Relaxed crystal structures

NbWO5 (P-1), relaxed in r2SCAN+U:
{"group": "P-1", "cell": {"a": 6.871, "b": 4.903, "c": 5.448, "alpha": 91.49, "beta": 102.54, "gamma": 109.97}, "sites": [["W", "2i", 0.3254, 0.4155, 0.3084], ["Nb", "2i", 0.2445, 0.869, 0.7953], ["O", "2i", 0.0259, 0.1279, 0.2554], ["O", "2i", 0.2263, 0.5648, 0.9984], ["O", "2i", 0.2282, 0.6609, 0.4906], ["O", "2i", 0.6025, 0.7469, 0.3527], ["O", "2i", 0.5974, 0.8517, 0.8672]]}

NbWO5 (P-1), relaxed in HSEsol:
{"group": "P-1", "cell": {"a": 6.803, "b": 4.861, "c": 5.402, "alpha": 91.5, "beta": 102.44, "gamma": 109.9}, "sites": [["W", "2i", 0.3261, 0.4165, 0.31], ["Nb", "2i", 0.2446, 0.8698, 0.7965], ["O", "2i", 0.026, 0.1291, 0.2554], ["O", "2i", 0.2281, 0.5682, 1.0003], ["O", "2i", 0.2289, 0.66, 0.492], ["O", "2i", 0.6022, 0.7476, 0.3532], ["O", "2i", 0.5972, 0.8505, 0.8674]]}

NbWO5 (C2/c), relaxed in HSEsol:
{"group": "C2/c", "cell": {"a": 8.364, "b": 6.171, "c": 7.116, "beta": 115.18}, "sites": [["Nb", "4e", 0, 0.4752, 0.25], ["W", "4a", 0, 0, 0], ["O", "4e", 0, 0.1412, 0.25], ["O", "8f", 0.0186, 0.3144, 0.9524], ["O", "8f", 0.2437, 0.0318, 0.6328]]}

LiTl2Er2W4O16 (P1), relaxed in r2SCAN+U:
{"group": "P1", "cell": {"a": 7.369, "b": 7.406, "c": 7.734, "alpha": 62.73, "beta": 89.1, "gamma": 62.93}, "sites": [["Li", "1a", -0.003, 0.0094, 0.0021], ["Tl", "1a", 0.1951, 0.0069, 0.7377], ["Tl", "1a", 0.5504, 0.5003, 0.4278], ["Er", "1a", 0.0881, 0.5013, 0.8418], ["Er", "1a", 0.5854, 0.9816, 0.4216], ["W", "1a", 0.0302, 0.031, 0.3413], ["W", "1a", 0.0511, 0.5349, 0.3154], ["W", "1a", 0.6323, 0.9633, 0.9437], ["W", "1a", 0.6421, 0.4602, 0.94], ["O", "1a", 0.1069, 0.4462, 0.5783], ["O", "1a", 0.1125, 0.7868, 0.2638], ["O", "1a", 0.2971, 0.3573, 0.2802], ["O", "1a", 0.3118, 0.9306, 0.4208], ["O", "1a", 0.3771, 0.5476, 0.8457], ["O", "1a", 0.3842, 0.1287, 0.983], ["O", "1a", 0.5526, 0.0341, 0.6903], ["O", "1a", 0.5808, 0.6777, 0.0156], ["O", "1a", 0.7001, 0.2139, 0.2092], ["O", "1a", 0.7166, 0.1802, 0.8773], ["O", "1a", 0.7258, 0.6074, 0.7156], ["O", "1a", 0.7418, 0.7868, 0.2503], ["O", "1a", 0.9367, 0.7126, 0.0025], ["O", "1a", 0.9393, 0.8791, 0.5549], ["O", "1a", 0.9639, 0.3142, 0.3687], ["O", "1a", 0.9736, 0.2599, 0.0443]]}
